Relaxed structures: Ia-3 Ho2O3(100) on Pnna GeAsSe(001)

1 cell of Ho2O3(100) on 2 of GeAsSe(001), with [010] along [100]; the film is strained by −3.0% and −3.0% in the plane and +3.2% along its normal. The learned potential PET-MAD placed the film on the substrate, for up to three pairs of terminations. DFT then relaxed up to 6 Å on each side of the interface, with the rest of the substrate held and the rest of the film rigid, and the same atoms of each slab alone.

The interface (32 As, 32 Ge, 64 Ho, 96 O and 32 Se atoms), relaxed in r2SCAN+rVV10:
256
Lattice="10.1823 0 0 0 10.1889 0 0 0 60.48" pbc="T T F"
Se 4.739 1.583 7.199
Se 9.83 1.583 7.199
Se 2.9 8.609 7.197
Se 7.992 8.609 7.197
As 2.148 4.232 7.474
As 7.239 4.232 7.474
As 0.402 5.965 7.473
As 5.493 5.965 7.473
Ge 3.823 0 8.681
Ge 8.914 0 8.681
Ge 1.03 2.556 8.873
Ge 6.122 2.556 8.873
Ge 1.521 7.64 8.875
Ge 6.612 7.64 8.875
Ge 3.821 5.096 9.077
Ge 8.912 5.096 9.077
As 2.145 0.879 10.273
As 7.237 0.879 10.273
As 0.406 9.315 10.279
As 5.497 9.315 10.279
Se 4.718 3.491 10.553
Se 9.809 3.491 10.553
Se 2.925 6.698 10.552
Se 8.016 6.698 10.552
Se 2.181 3.502 13.176
Se 7.272 3.502 13.176
Se 0.365 6.687 13.176
Se 5.456 6.687 13.176
As 4.691 0.873 13.411
As 9.783 0.873 13.411
As 2.945 9.316 13.411
As 8.037 9.316 13.411
Ge 1.273 5.094 14.661
Ge 6.364 5.094 14.661
Ge 3.595 2.547 14.837
Ge 8.687 2.547 14.837
Ge 4.041 7.642 14.837
Ge 9.133 7.642 14.837
Ge 1.273 0 15.013
Ge 6.364 0 15.013
As 4.691 4.222 16.263
As 9.783 4.222 16.263
As 2.945 5.967 16.263
As 8.037 5.967 16.263
Se 2.181 1.592 16.498
Se 7.272 1.592 16.498
Se 0.365 8.597 16.498
Se 5.456 8.597 16.498
Se 4.726 1.592 19.097
Se 9.818 1.592 19.097
Se 2.91 8.597 19.097
Se 8.002 8.597 19.097
As 2.146 4.222 19.332
As 7.237 4.222 19.332
As 0.4 5.967 19.332
As 5.491 5.967 19.332
Ge 3.818 0 20.583
Ge 8.909 0 20.583
Ge 1.05 2.547 20.759
Ge 6.141 2.547 20.759
Ge 1.496 7.642 20.759
Ge 6.587 7.642 20.759
Ge 3.818 5.094 20.934
Ge 8.909 5.094 20.934
As 2.146 0.873 22.185
As 7.237 0.873 22.185
As 0.4 9.316 22.185
As 5.491 9.316 22.185
Se 4.726 3.502 22.42
Se 9.818 3.502 22.42
Se 2.91 6.687 22.42
Se 8.002 6.687 22.42
Se 2.045 3.26 24.955
Se 0.158 6.589 25.026
Se 7.321 3.501 25.094
Se 5.613 6.78 25.058
As 2.9 9.468 25.075
As 4.818 0.744 25.324
As 9.585 0.771 25.509
As 7.837 9.236 25.687
Ge 1.084 4.884 26.336
Ge 3.894 7.671 26.428
Ge 3.645 2.427 26.539
Ge 6.415 5.123 26.542
Ge 8.511 2.485 26.873
Ge 9.176 7.546 26.873
Ge 1.307 10.158 26.864
As 2.846 5.852 27.693
Ge 6.737 9.764 27.827
As 4.612 4.201 27.945
As 9.769 4.146 28.158
As 8.041 5.888 28.289
Se 2.303 1.519 28.358
Se 0.645 8.449 28.381
Se 4.636 8.717 28.462
Se 7.002 1.837 28.604
O 7.696 9.002 29.091
Ho 3.569 6.309 30.533
Ho 9.192 10.16 30.47
Ho 1.28 3.154 30.912
Ho 6.497 8.241 30.868
O 9.853 1.75 31.38
O 2.915 4.566 31.406
O 4.964 9.555 31.629
O 7.931 6.892 31.667
O 5.164 6.716 31.82
O 2.374 7.29 31.788
O 0.236 9.208 31.771
O 7.697 9.738 31.927
O 2.484 1.959 32.13
O 0.107 4.364 32.139
O 6.402 3.139 32.385
Ho 6.067 0.733 32.992
Ho 8.777 2.955 33.006
Ho 4.019 3.331 33.008
Ho 6.757 5.561 32.999
Ho 1.05 0.595 33.085
Ho 1.562 5.697 33.112
Ho 8.969 8.168 33.116
Ho 3.879 8.334 33.1
O 0.071 6.754 34.219
O 2.57 9.729 34.183
O 7.616 1.517 34.276
O 5.184 4.785 34.261
O 0.157 2.151 34.405
O 2.465 4.148 34.412
O 4.778 1.897 34.48
O 8.022 4.399 34.486
O 7.43 7.16 34.453
O 5.374 9.33 34.452
O 2.877 6.96 34.569
O 9.958 9.535 34.586
Ho 6.401 3.148 35.385
Ho 1.323 8.243 35.453
Ho 3.886 0.316 35.77
Ho 8.973 0.888 35.798
Ho 3.84 5.415 35.797
Ho 8.916 5.985 35.777
Ho 1.311 3.15 36.06
Ho 6.404 8.247 36.092
O 2.89 1.843 36.968
O 9.919 4.461 36.967
O 4.829 6.939 36.969
O 7.978 9.556 36.968
O 7.495 2.166 37.068
O 5.314 4.141 37.068
O 0.224 7.256 37.07
O 2.4 9.239 37.071
O 0.087 1.687 37.373
O 2.539 4.618 37.372
O 7.63 6.778 37.376
O 5.179 9.717 37.375
Ho 1.645 0.611 38.473
Ho 6.738 0.611 38.473
Ho 3.86 3.151 38.473
Ho 8.95 3.153 38.473
Ho 0.982 5.695 38.471
Ho 6.071 5.696 38.474
Ho 3.858 8.249 38.474
Ho 8.95 8.248 38.472
O 5.18 1.685 39.573
O 7.629 4.62 39.574
O 2.538 6.779 39.571
O 0.089 9.717 39.571
O 2.405 2.165 39.878
O 0.222 4.143 39.878
O 5.314 7.257 39.876
O 7.494 9.238 39.876
O 7.982 1.843 39.977
O 4.828 4.462 39.979
O 9.919 6.94 39.978
O 2.888 9.556 39.978
Ho 6.405 3.151 40.844
Ho 1.313 8.248 40.839
Ho 8.954 0.282 41.182
Ho 3.855 0.927 41.183
Ho 8.952 5.378 41.183
Ho 3.855 6.023 41.182
Ho 1.313 3.154 41.525
Ho 6.405 8.246 41.521
O 9.92 1.845 42.388
O 2.887 4.462 42.387
O 7.982 6.938 42.387
O 4.828 9.556 42.386
O 5.316 2.161 42.489
O 7.491 4.144 42.49
O 2.404 7.261 42.487
O 0.223 9.236 42.487
O 2.539 1.683 42.795
O 0.088 4.623 42.794
O 5.178 6.781 42.792
O 7.63 9.712 42.791
Ho 0.98 0.601 43.893
Ho 6.073 0.601 43.89
Ho 3.859 3.153 43.891
Ho 8.949 3.155 43.893
Ho 1.647 5.706 43.892
Ho 6.736 5.705 43.892
Ho 3.859 8.248 43.892
Ho 8.952 8.246 43.892
O 7.629 1.685 44.991
O 5.18 4.622 44.99
O 0.088 6.779 44.992
O 2.538 9.714 44.993
O 0.223 2.163 45.295
O 2.403 4.143 45.295
O 7.496 7.26 45.297
O 5.313 9.237 45.297
O 4.828 1.845 45.397
O 7.979 4.462 45.397
O 2.891 6.937 45.396
O 9.919 9.556 45.398
Ho 6.404 3.154 46.258
Ho 1.313 8.246 46.263
Ho 3.832 0.325 46.601
Ho 8.915 0.889 46.632
Ho 3.905 5.422 46.622
Ho 8.965 5.985 46.603
Ho 1.296 3.16 46.925
Ho 6.403 8.246 47.006
O 2.841 1.873 47.806
O 9.92 4.44 47.849
O 7.442 2.083 47.939
O 5.381 4.243 47.925
O 4.778 7 47.939
O 8.041 9.489 47.922
O 0.158 7.258 47.986
O 2.466 9.25 47.99
O 5.207 9.87 48.108
O 0.046 1.678 48.22
O 2.544 4.66 48.16
O 7.623 6.596 48.157
Ho 1.577 0.644 49.328
Ho 8.909 3.073 49.34
Ho 3.842 3.228 49.312
Ho 1.074 5.703 49.279
Ho 6.74 0.494 49.439
Ho 8.758 8.069 49.431
Ho 4.04 8.46 49.423
Ho 6.043 5.814 49.451
O 6.423 8.269 50.045
O 2.501 7.031 50.292
O 0.135 9.461 50.305
O 5.087 1.636 50.413
O 2.357 2.216 50.661
O 0.25 4.155 50.672
O 4.878 4.498 50.737
O 7.647 4.715 50.742
O 7.875 1.837 50.816
O 2.997 9.607 51.13
O 9.806 6.902 51.215
Ho 1.345 8.266 51.503
Ho 6.237 3.056 51.659
Ho 3.649 1.291 52.018
Ho 9.246 5.073 51.969
O 5.085 2.242 53.211

The strained slab of Ia-3 Ho2O3(100) alone (64 Ho and 96 O atoms), relaxed in r2SCAN+rVV10:
160
Lattice="10.1823 0 0 0 10.1889 0 0 0 38.4" pbc="T T F"
O 7.668 9.173 7.273
Ho 3.545 6.321 8.518
Ho 9.086 10.138 8.472
Ho 6.529 8.363 8.813
Ho 1.234 3.153 8.999
O 9.775 1.807 9.339
O 2.926 4.556 9.324
O 4.903 9.589 9.638
O 5.111 6.701 9.746
O 7.874 6.918 9.701
O 2.365 7.272 9.772
O 0.207 9.194 9.781
O 7.674 9.768 10.05
O 2.426 1.983 10.189
O 0.11 4.364 10.212
O 6.341 3.143 10.421
Ho 6.024 0.737 11.017
Ho 8.723 2.953 11.027
Ho 4.013 3.349 11.03
Ho 6.721 5.602 11.004
Ho 0.992 0.569 11.105
Ho 8.93 8.17 11.122
Ho 3.865 8.351 11.098
Ho 1.544 5.726 11.151
O 0.049 6.757 12.247
O 2.536 9.732 12.187
O 7.568 1.545 12.314
O 5.141 4.816 12.274
O 0.114 2.152 12.419
O 2.434 4.168 12.427
O 4.732 1.92 12.51
O 7.984 4.421 12.487
O 7.39 7.17 12.484
O 5.326 9.339 12.474
O 2.852 6.978 12.579
O 9.927 9.54 12.616
Ho 6.366 3.171 13.401
Ho 1.29 8.252 13.475
Ho 3.843 0.328 13.788
Ho 8.933 0.899 13.818
Ho 3.803 5.43 13.82
Ho 8.876 5.999 13.795
Ho 1.27 3.163 14.072
Ho 6.366 8.261 14.113
O 2.849 1.859 14.99
O 9.878 4.476 14.989
O 4.787 6.955 14.991
O 7.937 9.571 14.99
O 7.454 2.182 15.09
O 5.273 4.156 15.09
O 0.183 7.271 15.092
O 2.358 9.254 15.092
O 0.046 1.702 15.394
O 2.498 4.633 15.394
O 7.589 6.793 15.398
O 5.138 9.733 15.397
Ho 1.604 0.626 16.494
Ho 6.697 0.626 16.495
Ho 3.819 3.167 16.495
Ho 8.909 3.169 16.495
Ho 0.941 5.711 16.493
Ho 6.03 5.711 16.496
Ho 3.817 8.264 16.495
Ho 8.909 8.263 16.494
O 5.138 1.7 17.595
O 7.588 4.635 17.595
O 2.497 6.794 17.593
O 0.048 9.732 17.593
O 2.364 2.18 17.9
O 0.181 4.158 17.9
O 5.273 7.272 17.898
O 7.453 9.253 17.898
O 7.941 1.858 17.999
O 4.787 4.477 18
O 9.878 6.955 17.999
O 2.847 9.571 18
Ho 6.364 3.167 18.866
Ho 1.272 8.264 18.861
Ho 8.913 0.298 19.203
Ho 3.814 0.943 19.205
Ho 8.91 5.393 19.205
Ho 3.814 6.038 19.204
Ho 1.272 3.169 19.547
Ho 6.364 8.262 19.543
O 9.879 1.86 20.41
O 2.846 4.477 20.409
O 7.94 6.953 20.409
O 4.787 9.571 20.408
O 5.274 2.176 20.511
O 7.449 4.159 20.512
O 2.362 7.276 20.509
O 0.181 9.251 20.509
O 2.498 1.699 20.817
O 0.047 4.638 20.816
O 5.137 6.797 20.814
O 7.589 9.727 20.813
Ho 0.938 0.616 21.915
Ho 6.032 0.616 21.912
Ho 3.818 3.169 21.913
Ho 8.908 3.17 21.915
Ho 1.606 5.721 21.914
Ho 6.695 5.72 21.913
Ho 3.818 8.263 21.914
Ho 8.911 8.261 21.914
O 7.588 1.7 23.012
O 5.139 4.638 23.012
O 0.047 6.795 23.014
O 2.497 9.729 23.015
O 0.182 2.178 23.317
O 2.362 4.158 23.317
O 7.455 7.275 23.319
O 5.272 9.252 23.319
O 4.787 1.861 23.418
O 7.938 4.477 23.419
O 2.85 6.952 23.418
O 9.878 9.571 23.419
Ho 6.363 3.169 24.28
Ho 1.272 8.261 24.285
Ho 3.79 0.341 24.623
Ho 3.864 5.438 24.643
Ho 8.924 6 24.625
Ho 8.874 0.904 24.654
Ho 1.255 3.176 24.947
Ho 6.362 8.261 25.027
O 2.8 1.888 25.828
O 5.34 4.258 25.947
O 9.879 4.456 25.871
O 8 9.504 25.944
O 7.4 2.098 25.961
O 4.737 7.015 25.96
O 0.117 7.273 26.008
O 2.425 9.265 26.012
O 5.166 9.886 26.13
O 0.005 1.693 26.241
O 2.503 4.675 26.182
O 7.582 6.611 26.178
Ho 1.536 0.659 27.35
Ho 3.801 3.244 27.334
Ho 1.033 5.718 27.3
Ho 8.868 3.088 27.362
Ho 3.999 8.475 27.445
Ho 6.699 0.509 27.461
Ho 6.002 5.83 27.472
Ho 8.717 8.084 27.453
O 6.382 8.284 28.067
O 2.459 7.046 28.314
O 0.094 9.476 28.327
O 5.046 1.651 28.434
O 2.316 2.232 28.682
O 0.209 4.17 28.694
O 7.834 1.852 28.838
O 4.837 4.513 28.759
O 7.606 4.73 28.764
O 9.765 6.917 29.237
O 2.956 9.623 29.152
Ho 1.304 8.282 29.524
Ho 6.196 3.071 29.681
Ho 3.608 1.306 30.04
Ho 9.205 5.088 29.991
O 5.044 2.257 31.233

The interface (32 As, 32 Ge, 64 Ho, 96 O and 32 Se atoms), relaxed in r2SCAN+rVV10:
256
Lattice="10.1823 0 0 0 10.1889 0 0 0 60.48" pbc="T T F"
Se 4.739 1.583 7.131
Se 9.83 1.583 7.131
Se 2.9 8.609 7.129
Se 7.992 8.609 7.129
As 2.148 4.232 7.407
As 7.239 4.232 7.407
As 0.402 5.965 7.406
As 5.493 5.965 7.406
Ge 3.823 0 8.614
Ge 8.914 0 8.614
Ge 1.03 2.556 8.806
Ge 6.122 2.556 8.806
Ge 1.521 7.64 8.807
Ge 6.612 7.64 8.807
Ge 3.821 5.096 9.01
Ge 8.912 5.096 9.01
As 2.145 0.879 10.206
As 7.237 0.879 10.206
As 0.406 9.315 10.211
As 5.497 9.315 10.211
Se 4.718 3.491 10.485
Se 9.809 3.491 10.485
Se 2.925 6.698 10.485
Se 8.016 6.698 10.485
Se 2.181 3.502 13.108
Se 7.272 3.502 13.108
Se 0.365 6.687 13.108
Se 5.456 6.687 13.108
As 4.691 0.873 13.343
As 9.783 0.873 13.343
As 2.945 9.316 13.343
As 8.037 9.316 13.343
Ge 1.273 5.094 14.594
Ge 6.364 5.094 14.594
Ge 3.595 2.547 14.77
Ge 8.687 2.547 14.77
Ge 4.041 7.642 14.77
Ge 9.133 7.642 14.77
Ge 1.273 0 14.945
Ge 6.364 0 14.945
As 4.691 4.222 16.196
As 9.783 4.222 16.196
As 2.945 5.967 16.196
As 8.037 5.967 16.196
Se 2.181 1.592 16.431
Se 7.272 1.592 16.431
Se 0.365 8.597 16.431
Se 5.456 8.597 16.431
Se 4.726 1.592 19.03
Se 9.818 1.592 19.03
Se 2.91 8.597 19.03
Se 8.002 8.597 19.03
As 2.146 4.222 19.265
As 7.237 4.222 19.265
As 0.4 5.967 19.265
As 5.491 5.967 19.265
Ge 3.818 0 20.516
Ge 8.909 0 20.516
Ge 1.05 2.547 20.691
Ge 6.141 2.547 20.691
Ge 1.496 7.642 20.691
Ge 6.587 7.642 20.691
Ge 3.818 5.094 20.867
Ge 8.909 5.094 20.867
As 2.146 0.873 22.118
As 7.237 0.873 22.118
As 0.4 9.316 22.118
As 5.491 9.316 22.118
Se 4.726 3.502 22.353
Se 9.818 3.502 22.353
Se 2.91 6.687 22.353
Se 8.002 6.687 22.353
As 4.684 0.548 24.915
Se 1.976 3.279 25.037
Se 5.464 6.357 24.979
Se 0.262 6.576 25.03
As 2.889 9.112 25.076
Se 7.237 3.171 25.339
As 8.157 9.496 25.281
As 9.776 1.159 25.697
Ge 3.992 2.548 26.364
Ge 1.046 4.875 26.459
Ge 4.129 7.583 26.466
Ge 6.448 4.902 26.601
Ge 9.015 7.625 26.597
Ge 6.275 10.166 26.709
Ge 1.446 10.138 26.796
As 3.008 5.775 27.695
Ge 9.014 2.133 27.853
Se 2.888 1.169 28.208
As 7.933 6.093 28.184
Se 5.517 8.416 28.184
Se 0.141 8.702 28.302
As 4.797 4.347 28.351
As 9.761 4.455 28.376
Se 6.849 1.386 28.597
O 9.901 1.539 29.314
O 2.469 6.29 29.288
Ho 1.461 2.18 30.521
Ho 0.863 7.121 30.574
Ho 8.781 0.227 30.782
Ho 3.857 5.334 30.89
O 2.164 3.913 31.588
O 0.255 8.928 31.594
O 7.397 1.614 31.747
O 2.761 1.077 31.84
O 5.256 6.717 31.767
O 9.763 6.091 31.912
O 10.152 1.526 32.053
O 2.435 6.694 32.065
O 7.662 9.079 32.145
O 4.95 3.99 32.208
Ho 1.279 0.067 33.113
Ho 6.383 0.295 33.104
Ho 3.49 2.715 33.134
Ho 6.26 5.387 33.131
Ho 9.098 7.833 33.147
Ho 8.599 2.597 33.198
Ho 1.167 5.187 33.18
Ho 4.046 7.715 33.208
O 4.999 1.646 34.3
O 10.092 3.747 34.299
O 7.613 6.749 34.324
O 2.541 8.845 34.298
O 7.315 3.939 34.508
O 5.321 9.046 34.504
O 7.772 1.143 34.557
O 2.679 4.254 34.566
O 4.845 6.246 34.561
O 9.943 9.357 34.56
O 2.188 1.434 34.663
O 0.241 6.542 34.684
Ho 3.766 0.163 35.503
Ho 8.852 5.254 35.509
Ho 6.313 2.42 35.854
Ho 1.244 3.006 35.86
Ho 6.302 7.523 35.864
Ho 1.196 8.117 35.86
Ho 8.877 0.153 36.213
Ho 3.744 5.248 36.213
O 0.246 1.475 37.063
O 5.341 3.951 37.063
O 2.188 6.569 37.062
O 7.279 9.047 37.064
O 4.85 1.158 37.166
O 9.945 4.274 37.163
O 7.764 6.249 37.163
O 2.675 9.364 37.165
O 7.63 1.637 37.47
O 2.538 3.795 37.468
O 4.99 6.726 37.468
O 10.081 8.886 37.471
Ho 1.218 0.167 38.567
Ho 6.309 0.168 38.569
Ho 4.096 2.719 38.568
Ho 9.188 2.719 38.568
Ho 1.218 5.261 38.568
Ho 6.311 5.259 38.568
Ho 3.433 7.803 38.567
Ho 8.521 7.804 38.569
O 2.54 1.636 39.666
O 7.63 3.793 39.668
O 10.08 6.728 39.669
O 4.989 8.887 39.667
O 9.945 1.157 39.971
O 4.855 4.273 39.973
O 2.673 6.251 39.973
O 7.765 9.365 39.971
O 5.338 1.475 40.073
O 0.251 3.951 40.072
O 7.278 6.57 40.074
O 2.188 9.048 40.073
Ho 3.763 0.168 40.935
Ho 8.855 5.259 40.939
Ho 1.223 2.391 41.277
Ho 6.305 3.035 41.278
Ho 1.22 7.486 41.279
Ho 6.306 8.131 41.277
Ho 8.856 0.166 41.616
Ho 3.764 5.262 41.621
O 7.279 1.475 42.481
O 2.188 3.953 42.483
O 5.337 6.57 42.482
O 0.25 9.046 42.482
O 2.673 1.155 42.583
O 7.766 4.269 42.584
O 9.941 6.252 42.585
O 4.854 9.369 42.582
O 10.081 1.631 42.887
O 4.989 3.791 42.89
O 2.539 6.731 42.889
O 7.629 8.889 42.887
Ho 1.22 0.165 43.987
Ho 6.309 0.167 43.987
Ho 3.43 2.709 43.988
Ho 8.524 2.709 43.986
Ho 1.218 5.263 43.988
Ho 6.31 5.261 43.986
Ho 4.097 7.814 43.987
Ho 9.187 7.813 43.987
O 4.988 1.633 45.088
O 10.08 3.792 45.086
O 7.631 6.73 45.085
O 2.539 8.887 45.087
O 7.764 1.156 45.392
O 2.673 4.271 45.39
O 4.854 6.251 45.39
O 9.946 9.367 45.392
O 2.187 1.475 45.493
O 7.279 3.953 45.492
O 0.247 6.569 45.492
O 5.342 9.045 45.491
Ho 3.764 0.165 46.358
Ho 8.855 5.262 46.354
Ho 6.273 2.424 46.713
Ho 1.218 2.998 46.727
Ho 6.348 7.517 46.713
Ho 1.217 8.091 46.728
Ho 8.867 0.169 47.062
Ho 3.754 5.263 47.059
O 5.327 3.991 47.937
O 7.292 9.087 47.939
O 4.839 1.178 48.032
O 9.936 4.274 48.035
O 7.782 6.273 48.03
O 2.681 9.368 48.036
O 0.249 1.467 48.096
O 2.192 6.563 48.097
O 7.642 1.687 48.271
O 2.515 3.779 48.296
O 4.981 6.778 48.271
O 10.105 8.874 48.297
Ho 6.379 0.278 49.446
Ho 9.142 2.79 49.403
Ho 6.245 5.369 49.443
Ho 3.484 7.888 49.401
Ho 1.305 0.051 49.521
Ho 4.005 2.709 49.502
Ho 1.132 5.147 49.517
Ho 8.614 7.802 49.502
O 2.554 1.466 50.52
O 7.515 3.827 50.497
O 10.067 6.562 50.518
O 5.108 8.925 50.499
O 4.692 4.454 50.799
O 7.933 9.55 50.799
O 0.133 3.791 50.897
O 2.309 8.882 50.899
O 5.359 1.565 51.025
O 7.261 6.657 51.022
Ho 3.814 0.043 51.806
Ho 8.809 5.135 51.802
Ho 6.058 3.389 52.091
Ho 6.564 8.483 52.09
O 7.449 4.407 53.25
O 5.17 9.498 53.251

The strained slab of Ia-3 Ho2O3(100) alone (64 Ho and 96 O atoms), relaxed in r2SCAN+rVV10:
160
Lattice="10.1823 0 0 0 10.1889 0 0 0 38.4" pbc="T T F"
O 0.004 0.975 7.345
O 2.319 6.066 7.345
Ho 1.399 1.968 8.492
Ho 0.925 7.062 8.492
Ho 8.868 0.212 8.777
Ho 3.638 5.305 8.777
O 2.093 3.793 9.54
O 0.231 8.888 9.539
O 7.355 1.554 9.646
O 5.153 6.647 9.645
O 2.763 0.911 9.762
O 9.744 6.006 9.762
O 10.141 1.511 10.073
O 4.891 3.885 10.06
O 2.367 6.607 10.072
O 7.614 8.981 10.06
Ho 6.354 0.208 11.016
Ho 3.451 2.637 11.041
Ho 6.153 5.301 11.016
Ho 9.055 7.733 11.04
Ho 8.507 2.553 11.138
Ho 1.087 5.073 11.096
Ho 4.002 7.65 11.136
Ho 1.238 10.166 11.095
O 4.957 1.563 12.217
O 10.012 3.667 12.246
O 7.549 6.658 12.216
O 2.496 8.76 12.246
O 7.225 3.875 12.425
O 5.282 8.97 12.425
O 7.723 1.073 12.477
O 2.626 4.167 12.483
O 4.784 6.168 12.475
O 9.88 9.263 12.484
O 2.151 1.359 12.598
O 0.173 6.455 12.597
Ho 3.725 0.084 13.432
Ho 8.782 5.179 13.429
Ho 6.252 2.343 13.778
Ho 1.189 2.931 13.786
Ho 6.256 7.439 13.778
Ho 1.135 8.026 13.787
Ho 8.821 0.076 14.136
Ho 3.686 5.171 14.133
O 0.19 1.4 14.987
O 5.285 3.876 14.987
O 2.132 6.494 14.986
O 7.223 8.972 14.988
O 4.794 1.083 15.089
O 9.89 4.199 15.087
O 7.709 6.174 15.087
O 2.619 9.289 15.089
O 7.574 1.562 15.393
O 2.482 3.72 15.391
O 4.934 6.651 15.391
O 10.025 8.811 15.395
Ho 1.163 0.092 16.491
Ho 6.253 0.093 16.492
Ho 4.04 2.644 16.491
Ho 9.133 2.644 16.492
Ho 1.163 5.186 16.492
Ho 6.255 5.184 16.492
Ho 3.377 7.728 16.49
Ho 8.466 7.729 16.493
O 2.484 1.561 17.589
O 7.574 3.718 17.592
O 10.024 6.653 17.592
O 4.933 8.812 17.59
O 9.889 1.082 17.894
O 4.799 4.198 17.897
O 2.617 6.176 17.897
O 7.709 9.29 17.895
O 5.283 1.4 17.997
O 0.195 3.876 17.996
O 7.223 6.495 17.997
O 2.132 8.973 17.996
Ho 3.708 0.092 18.858
Ho 8.799 5.184 18.863
Ho 1.167 2.315 19.2
Ho 6.249 2.96 19.202
Ho 1.164 7.41 19.202
Ho 6.25 8.056 19.2
Ho 8.8 0.091 19.54
Ho 3.708 5.187 19.544
O 7.223 1.4 20.405
O 2.132 3.878 20.407
O 5.282 6.495 20.406
O 0.194 8.971 20.406
O 2.617 1.079 20.506
O 7.71 4.194 20.508
O 9.886 6.177 20.508
O 4.798 9.294 20.506
O 10.025 1.556 20.81
O 4.934 3.716 20.814
O 2.483 6.656 20.812
O 7.573 8.814 20.81
Ho 1.164 0.09 21.911
Ho 6.254 0.092 21.911
Ho 3.374 2.634 21.912
Ho 8.468 2.634 21.909
Ho 1.162 5.188 21.911
Ho 6.254 5.186 21.91
Ho 4.042 7.739 21.911
Ho 9.131 7.738 21.91
O 4.933 1.558 23.011
O 10.024 3.717 23.009
O 7.575 6.655 23.008
O 2.483 8.812 23.011
O 7.708 1.081 23.316
O 2.618 4.196 23.314
O 4.798 6.176 23.313
O 9.891 9.292 23.316
O 2.131 1.4 23.416
O 7.223 3.878 23.415
O 0.191 6.494 23.416
O 5.286 8.97 23.415
Ho 3.708 0.09 24.282
Ho 8.799 5.187 24.277
Ho 6.217 2.349 24.637
Ho 6.292 7.442 24.636
Ho 1.162 2.923 24.65
Ho 1.161 8.016 24.651
Ho 8.811 0.094 24.985
Ho 3.698 5.188 24.983
O 5.271 3.916 25.861
O 7.236 9.011 25.862
O 4.783 1.103 25.956
O 0.194 1.392 26.019
O 9.88 4.199 25.959
O 7.726 6.197 25.953
O 2.136 6.488 26.02
O 2.625 9.293 25.96
O 7.587 1.612 26.194
O 2.459 3.704 26.22
O 4.925 6.703 26.194
O 10.049 8.799 26.221
Ho 9.086 2.715 27.327
Ho 3.428 7.813 27.325
Ho 6.323 0.202 27.37
Ho 3.949 2.633 27.426
Ho 1.076 5.072 27.441
Ho 6.189 5.294 27.367
Ho 8.559 7.727 27.426
Ho 1.249 10.165 27.445
O 2.499 1.391 28.443
O 7.459 3.752 28.42
O 10.011 6.487 28.442
O 5.052 8.85 28.422
O 4.636 4.379 28.722
O 7.878 9.475 28.723
O 0.077 3.716 28.821
O 2.254 8.806 28.823
O 5.304 1.49 28.949
O 7.205 6.582 28.946
Ho 8.753 5.06 29.726
Ho 3.758 10.157 29.729
Ho 6.002 3.313 30.014
Ho 6.508 8.408 30.014
O 7.393 4.332 31.173
O 5.114 9.423 31.175
